Relaxed crystal structures

GdCu8Mg3AlSi3Te4Se12 (Pm), relaxed in r2SCAN:
{"group": "Pm", "cell": {"a": 8.164, "b": 8.293, "c": 11.086, "beta": 87.51}, "sites": [["Cu", "2c", 0, 0.2403, 0], ["Cu", "2c", 0.5143, 0.2657, 0.0021], ["Cu", "2c", 0.5188, 0.2441, 0.5094], ["Cu", "2c", 0.0285, 0.2505, 0.4969], ["Gd", "1a", 0.3921, 0, 0.1905], ["Mg", "1b", 0.7798, 0.5, 0.2376], ["Mg", "1a", 0.7871, 0, 0.732], ["Mg", "1b", 0.2893, 0.5, 0.7372], ["Al", "1a", 0.7975, 0, 0.2557], ["Si", "1b", 0.2518, 0.5, 0.2463], ["Si", "1a", 0.2541, 0, 0.7491], ["Si", "1b", 0.7676, 0.5, 0.7404], ["Te", "1a", 1.0689, 0, 0.3635], ["Te", "1b", 0.4916, 0.5, 0.3829], ["Te", "1a", 0.499, 0, 0.8836], ["Te", "1b", 1.0014, 0.5, 0.8779], ["Se", "1a", 0.5688, 0, 0.3989], ["Se", "1b", 0.0283, 0.5, 0.3777], ["Se", "1a", 0.0258, 0, 0.8788], ["Se", "1b", 0.5389, 0.5, 0.8714], ["Se", "2c", 0.2511, 0.2879, 0.1113], ["Se", "2c", 0.7519, 0.2291, 0.126], ["Se", "2c", 0.7708, 0.2746, 0.616], ["Se", "2c", 0.2646, 0.2249, 0.6269]]}

GdCu8Mg3SbSi4Te3Se12 (Pm), relaxed in r2SCAN:
{"group": "Pm", "cell": {"a": 8.157, "b": 8.316, "c": 11.028, "beta": 87.42}, "sites": [["Cu", "2c", 0, 0.2389, 0], ["Cu", "2c", 0.5143, 0.2626, 0.0022], ["Cu", "2c", 0.5219, 0.2448, 0.5078], ["Cu", "2c", 0.0263, 0.2469, 0.4936], ["Gd", "1a", 0.3833, 0, 0.1897], ["Mg", "1b", 0.7841, 0.5, 0.2372], ["Mg", "1a", 0.7934, 0, 0.7256], ["Mg", "1b", 0.2883, 0.5, 0.7381], ["Si", "1a", 0.8002, 0, 0.2592], ["Si", "1b", 0.251, 0.5, 0.2454], ["Si", "1a", 0.2577, 0, 0.7467], ["Si", "1b", 0.7639, 0.5, 0.7415], ["Sb", "1a", 0.0653, 0, 0.3645], ["Te", "1b", 0.4934, 0.5, 0.3802], ["Te", "1a", 0.5036, 0, 0.8805], ["Te", "1b", 0.9983, 0.5, 0.8795], ["Se", "1a", 0.5716, 0, 0.3956], ["Se", "1b", 0.0294, 0.5, 0.3782], ["Se", "1a", 0.0283, 0, 0.8767], ["Se", "1b", 0.537, 0.5, 0.8753], ["Se", "2c", 0.2505, 0.2889, 0.1098], ["Se", "2c", 0.753, 0.2217, 0.1277], ["Se", "2c", 0.7717, 0.2771, 0.6159], ["Se", "2c", 0.266, 0.2253, 0.6245]]}

GdCu8Mg3VSi3Te4Se12 (Pm), relaxed in r2SCAN:
{"group": "Pm", "cell": {"a": 8.176, "b": 8.28, "c": 11.073, "beta": 87.4}, "sites": [["Cu", "2c", 0, 0.2388, 0], ["Cu", "2c", 0.517, 0.2677, -0.0053], ["Cu", "2c", 0.5223, 0.2418, 0.5048], ["Cu", "2c", 0.0346, 0.249, 0.4901], ["Gd", "1a", 0.4098, 0, 0.1854], ["Mg", "1b", 0.7795, 0.5, 0.2318], ["Mg", "1a", 0.7901, 0, 0.7264], ["Mg", "1b", 0.2901, 0.5, 0.7344], ["V", "1a", 0.8152, 0, 0.2518], ["Si", "1b", 0.2552, 0.5, 0.2404], ["Si", "1a", 0.2552, 0, 0.7453], ["Si", "1b", 0.7734, 0.5, 0.7354], ["Te", "1a", 0.0914, 0, 0.3592], ["Te", "1b", 0.4926, 0.5, 0.3794], ["Te", "1a", 0.5016, 0, 0.8777], ["Te", "1b", 0.0033, 0.5, 0.8768], ["Se", "1a", 0.5842, 0, 0.3967], ["Se", "1b", 0.0303, 0.5, 0.3708], ["Se", "1a", 0.027, 0, 0.8751], ["Se", "1b", 0.5425, 0.5, 0.8642], ["Se", "2c", 0.2554, 0.2856, 0.1071], ["Se", "2c", 0.7487, 0.2291, 0.1213], ["Se", "2c", 0.7763, 0.2753, 0.6102], ["Se", "2c", 0.268, 0.2254, 0.6229]]}

LiGdCu8Mg2Si4Te4Se12 (Pm), relaxed in r2SCAN:
{"group": "Pm", "cell": {"a": 8.153, "b": 8.324, "c": 10.954, "beta": 87.46}, "sites": [["Cu", "2c", 0, 0.2387, 0], ["Cu", "2c", 0.5132, 0.2633, 0.0022], ["Cu", "2c", 0.5205, 0.2497, 0.502], ["Cu", "2c", 0.0255, 0.2532, 0.4935], ["Gd", "1a", 0.3869, 0, 0.1843], ["Li", "1b", 0.793, 0.5, 0.2327], ["Mg", "1a", 0.7885, 0, 0.7302], ["Mg", "1b", 0.2884, 0.5, 0.7316], ["Si", "1a", 0.7874, 0, 0.2469], ["Si", "1b", 0.2523, 0.5, 0.2515], ["Si", "1a", 0.2548, 0, 0.7441], ["Si", "1b", 0.7655, 0.5, 0.7403], ["Te", "1a", 0.0499, 0, 0.3605], ["Te", "1b", 0.5057, 0.5, 0.3712], ["Te", "1a", 0.4991, 0, 0.8808], ["Te", "1b", 1.0006, 0.5, 0.8785], ["Se", "1a", 0.5726, 0, 0.3943], ["Se", "1b", 0.026, 0.5, 0.377], ["Se", "1a", 0.0277, 0, 0.8764], ["Se", "1b", 0.5362, 0.5, 0.8731], ["Se", "2c", 0.2498, 0.2894, 0.1122], ["Se", "2c", 0.7534, 0.2242, 0.1281], ["Se", "2c", 0.7686, 0.2749, 0.616], ["Se", "2c", 0.2653, 0.2236, 0.6196]]}

GdCu8Mg3AlSi3Te4Se12 (Pm), relaxed in r2SCAN:
{"group": "Pm", "cell": {"a": 8.134, "b": 8.252, "c": 11.244, "beta": 91.34}, "sites": [["Cu", "2c", 0, 0.2456, 0], ["Cu", "2c", 0.494, 0.269, 0.0071], ["Cu", "2c", 0.465, 0.2425, 0.5158], ["Cu", "2c", -0.0316, 0.2543, 0.5016], ["Mg", "1a", 0.182, 0, 0.2679], ["Al", "1b", 0.7507, 0.5, 0.2449], ["Mg", "1a", 0.7455, 0, 0.7373], ["Mg", "1b", 0.2441, 0.5, 0.7331], ["Gd", "1a", 0.6127, 0, 0.2047], ["Si", "1b", 0.2291, 0.5, 0.2438], ["Si", "1a", 0.2176, 0, 0.7534], ["Si", "1b", 0.7199, 0.5, 0.749], ["Te", "1a", 0.8989, 0, 0.3829], ["Te", "1b", 0.4781, 0.5, 0.3862], ["Te", "1a", 0.4747, 0, 0.8905], ["Te", "1b", 0.9773, 0.5, 0.8748], ["Se", "1a", 0.434, 0, 0.4024], ["Se", "1b", 0.0015, 0.5, 0.3759], ["Se", "1a", -0.001, 0, 0.8826], ["Se", "1b", 0.4957, 0.5, 0.8721], ["Se", "2c", 0.2424, 0.2668, 0.1284], ["Se", "2c", 0.7523, 0.2749, 0.116], ["Se", "2c", 0.7234, 0.2763, 0.6244], ["Se", "2c", 0.2146, 0.2239, 0.629]]}

KGdCu8Mg2Si4Te4Se12 (Pm), relaxed in r2SCAN:
{"group": "Pm", "cell": {"a": 8.271, "b": 8.528, "c": 10.743, "beta": 86.47}, "sites": [["Cu", "2c", 0, 0.24, -0.002], ["Cu", "2c", 0.4977, 0.2665, 0.0028], ["Cu", "2c", 0.5283, 0.2518, 0.507], ["Cu", "2c", 0.0208, 0.2377, 0.5039], ["Gd", "1a", 0.378, 0, 0.1873], ["K", "1b", 0.9002, 0.5, 0.2141], ["Mg", "1a", 0.7991, 0, 0.7424], ["Mg", "1b", 0.291, 0.5, 0.7104], ["Si", "1a", 0.7753, 0, 0.2422], ["Si", "1b", 0.2887, 0.5, 0.2746], ["Si", "1a", 0.2671, 0, 0.7482], ["Si", "1b", 0.7647, 0.5, 0.7481], ["Te", "1a", 0.0344, 0, 0.3605], ["Te", "1b", 0.5492, 0.5, 0.3756], ["Te", "1a", 0.5005, 0, 0.8876], ["Te", "1b", 0.0077, 0.5, 0.8784], ["Se", "1a", 0.5663, 0, 0.3972], ["Se", "1b", 0.0994, 0.5, 0.4374], ["Se", "1a", 0.041, 0, 0.8852], ["Se", "1b", 0.5268, 0.5, 0.8735], ["Se", "2c", 0.2488, 0.2953, 0.1309], ["Se", "2c", 0.7426, 0.2125, 0.1194], ["Se", "2c", 0.7692, 0.2728, 0.6272], ["Se", "2c", 0.2697, 0.2145, 0.6216]]}

KCu8Mg2InSi4Te4Se12 (Pm), no spin, relaxed in r2SCAN:
{"group": "Pm", "cell": {"a": 8.315, "b": 8.385, "c": 10.893, "beta": 87.74}, "sites": [["Cu", "2c", 0, 0.2379, 0], ["Cu", "2c", 0.49, 0.2663, 0.0025], ["Cu", "2c", 0.5113, 0.2488, 0.503], ["Cu", "2c", -0.0002, 0.2466, 0.5127], ["In", "1a", 0.2653, 0, 0.2475], ["K", "1b", 0.8908, 0.5, 0.2145], ["Mg", "1a", 0.773, 0, 0.7522], ["Mg", "1b", 0.2714, 0.5, 0.7162], ["Si", "1a", 0.7351, 0, 0.2245], ["Si", "1b", 0.2773, 0.5, 0.2758], ["Si", "1a", 0.2559, 0, 0.7467], ["Si", "1b", 0.7437, 0.5, 0.7506], ["Te", "1a", 0.967, 0, 0.3804], ["Te", "1b", 0.5396, 0.5, 0.372], ["Te", "1a", 0.4824, 0, 0.8887], ["Te", "1b", 0.9928, 0.5, 0.8783], ["Se", "1a", 0.5275, 0, 0.3792], ["Se", "1b", 0.0897, 0.5, 0.4339], ["Se", "1a", 0.031, 0, 0.8786], ["Se", "1b", 0.5102, 0.5, 0.8727], ["Se", "2c", 0.2453, 0.2838, 0.1304], ["Se", "2c", 0.7383, 0.2181, 0.107], ["Se", "2c", 0.7496, 0.2715, 0.6287], ["Se", "2c", 0.2559, 0.2159, 0.6176]]}

GdCu8Mg3Si4PTe3Se12 (Pm), relaxed in r2SCAN:
{"group": "Pm", "cell": {"a": 8.266, "b": 8.253, "c": 10.847, "beta": 89.21}, "sites": [["Cu", "2c", 0, 0.2356, 0], ["Cu", "2c", 0.5122, 0.2599, -0.0016], ["Cu", "2c", 0.5002, 0.2407, 0.5024], ["Cu", "2c", 0.0024, 0.2356, 0.477], ["Gd", "1a", 0.234, 0, 0.251], ["Mg", "1b", 0.7703, 0.5, 0.2322], ["Mg", "1a", 0.768, 0, 0.7231], ["Mg", "1b", 0.2664, 0.5, 0.7301], ["Si", "1a", 0.7581, 0, 0.2546], ["Si", "1b", 0.2416, 0.5, 0.2396], ["Si", "1a", 0.2414, 0, 0.7382], ["Si", "1b", 0.7439, 0.5, 0.737], ["P", "1a", -0.0413, 0, 0.3825], ["Te", "1b", 0.4849, 0.5, 0.3748], ["Te", "1a", 0.4871, 0, 0.8729], ["Te", "1b", 0.9843, 0.5, 0.8763], ["Se", "1a", 0.5258, 0, 0.3779], ["Se", "1b", 0.0226, 0.5, 0.3712], ["Se", "1a", 0.0174, 0, 0.8678], ["Se", "1b", 0.5211, 0.5, 0.8684], ["Se", "2c", 0.2524, 0.2822, 0.1071], ["Se", "2c", 0.7527, 0.2224, 0.1203], ["Se", "2c", 0.7539, 0.2768, 0.6085], ["Se", "2c", 0.2431, 0.2245, 0.6107]]}

GdCu8Mg3InSi3Te4Se12 (Pm), relaxed in r2SCAN:
{"group": "Pm", "cell": {"a": 8.21, "b": 8.344, "c": 11.178, "beta": 87.76}, "sites": [["Cu", "2c", 0, 0.2416, 0], ["Cu", "2c", 0.5161, 0.2678, -0.0005], ["Cu", "2c", 0.53, 0.2499, 0.4988], ["Cu", "2c", 0.029, 0.2564, 0.4909], ["Gd", "1a", 0.397, 0, 0.1783], ["Mg", "1b", 0.7907, 0.5, 0.2308], ["Mg", "1a", 0.7876, 0, 0.7349], ["Mg", "1b", 0.2878, 0.5, 0.7329], ["Si", "1a", 0.7941, 0, 0.2556], ["Si", "1b", 0.2581, 0.5, 0.2405], ["In", "1a", 0.2545, 0, 0.7398], ["Si", "1b", 0.7687, 0.5, 0.7378], ["Te", "1a", 0.0566, 0, 0.3629], ["Te", "1b", 0.5042, 0.5, 0.3674], ["Te", "1a", 0.5153, 0, 0.89], ["Te", "1b", 1.0002, 0.5, 0.8785], ["Se", "1a", 0.574, 0, 0.3918], ["Se", "1b", 0.0334, 0.5, 0.3676], ["Se", "1a", 0.0074, 0, 0.8868], ["Se", "1b", 0.541, 0.5, 0.8702], ["Se", "2c", 0.2542, 0.2882, 0.1072], ["Se", "2c", 0.7574, 0.2206, 0.1302], ["Se", "2c", 0.7747, 0.2749, 0.6139], ["Se", "2c", 0.2719, 0.2496, 0.6054]]}

LiGdCu8Mg2Si4Te4Se12 (Pm), relaxed in HSEsol:
{"group": "Pm", "cell": {"a": 8.117, "b": 8.29, "c": 10.824, "beta": 87.45}, "sites": [["Cu", "2c", 0, 0.2391, 0], ["Cu", "2c", 0.5154, 0.2664, 0.0002], ["Cu", "2c", 0.5212, 0.2495, 0.5018], ["Cu", "2c", 0.0279, 0.2537, 0.4908], ["Gd", "1a", 0.3918, 0, 0.1824], ["Li", "1b", 0.7903, 0.5, 0.2324], ["Mg", "1a", 0.7874, 0, 0.729], ["Mg", "1b", 0.293, 0.5, 0.7295], ["Si", "1a", 0.7921, 0, 0.2465], ["Si", "1b", 0.2524, 0.5, 0.2493], ["Si", "1a", 0.2543, 0, 0.7444], ["Si", "1b", 0.7716, 0.5, 0.7384], ["Te", "1a", 0.056, 0, 0.3558], ["Te", "1b", 0.5033, 0.5, 0.3692], ["Te", "1a", 0.4978, 0, 0.8806], ["Te", "1b", 0.006, 0.5, 0.8766], ["Se", "1a", 0.5776, 0, 0.3935], ["Se", "1b", 0.025, 0.5, 0.3735], ["Se", "1a", 0.0268, 0, 0.875], ["Se", "1b", 0.5424, 0.5, 0.8699], ["Se", "2c", 0.2519, 0.2883, 0.1117], ["Se", "2c", 0.7526, 0.2238, 0.1296], ["Se", "2c", 0.7711, 0.2754, 0.6148], ["Se", "2c", 0.2655, 0.2225, 0.6201]]}

NaGdCu8Mg2Si4Te4Se12 (Pm), relaxed in r2SCAN:
{"group": "Pm", "cell": {"a": 8.251, "b": 8.474, "c": 10.779, "beta": 87.31}, "sites": [["Cu", "2c", 0, 0.249, 0], ["Cu", "2c", 0.5124, 0.2617, -0.0031], ["Cu", "2c", 0.513, 0.2418, 0.5067], ["Cu", "2c", 0.0223, 0.2504, 0.4986], ["Gd", "1a", 0.3691, 0, 0.1699], ["Mg", "1b", 0.7866, 0.5, 0.2435], ["Na", "1a", 0.8424, 0, 0.7169], ["Mg", "1b", 0.287, 0.5, 0.7339], ["Si", "1a", 0.7788, 0, 0.2529], ["Si", "1b", 0.2585, 0.5, 0.247], ["Si", "1a", 0.2666, 0, 0.7584], ["Si", "1b", 0.7597, 0.5, 0.7288], ["Te", "1a", 0.0414, 0, 0.3627], ["Te", "1b", 0.4942, 0.5, 0.3844], ["Te", "1a", 0.5229, 0, 0.8776], ["Te", "1b", -0.0072, 0.5, 0.8723], ["Se", "1a", 0.5529, 0, 0.3878], ["Se", "1b", 0.0362, 0.5, 0.381], ["Se", "1a", 0.0577, 0, 0.903], ["Se", "1b", 0.5375, 0.5, 0.8711], ["Se", "2c", 0.252, 0.2956, 0.1088], ["Se", "2c", 0.7543, 0.2237, 0.1277], ["Se", "2c", 0.7622, 0.2802, 0.6101], ["Se", "2c", 0.2611, 0.2194, 0.6276]]}

GdCu8Mg3Si4PTe3Se12 (Pm), relaxed in HSEsol:
{"group": "Pm", "cell": {"a": 8.236, "b": 8.224, "c": 10.73, "beta": 89.18}, "sites": [["Cu", "2c", 0, 0.2339, 0], ["Cu", "2c", 0.5124, 0.2608, -0.003], ["Cu", "2c", 0.5005, 0.2393, 0.5024], ["Cu", "2c", 0.0025, 0.2379, 0.478], ["Gd", "1a", 0.2286, 0, 0.2506], ["Mg", "1b", 0.7674, 0.5, 0.2319], ["Mg", "1a", 0.7657, 0, 0.7206], ["Mg", "1b", 0.2616, 0.5, 0.7306], ["Si", "1a", 0.7546, 0, 0.2537], ["Si", "1b", 0.2408, 0.5, 0.2392], ["Si", "1a", 0.2402, 0, 0.7376], ["Si", "1b", 0.7424, 0.5, 0.7369], ["P", "1a", -0.0461, 0, 0.3829], ["Te", "1b", 0.4818, 0.5, 0.3743], ["Te", "1a", 0.4848, 0, 0.8713], ["Te", "1b", 0.9802, 0.5, 0.8774], ["Se", "1a", 0.5216, 0, 0.3749], ["Se", "1b", 0.0215, 0.5, 0.369], ["Se", "1a", 0.0156, 0, 0.8652], ["Se", "1b", 0.5186, 0.5, 0.8662], ["Se", "2c", 0.2524, 0.2819, 0.1078], ["Se", "2c", 0.7517, 0.2215, 0.1206], ["Se", "2c", 0.754, 0.2782, 0.6082], ["Se", "2c", 0.2427, 0.2243, 0.6112]]}
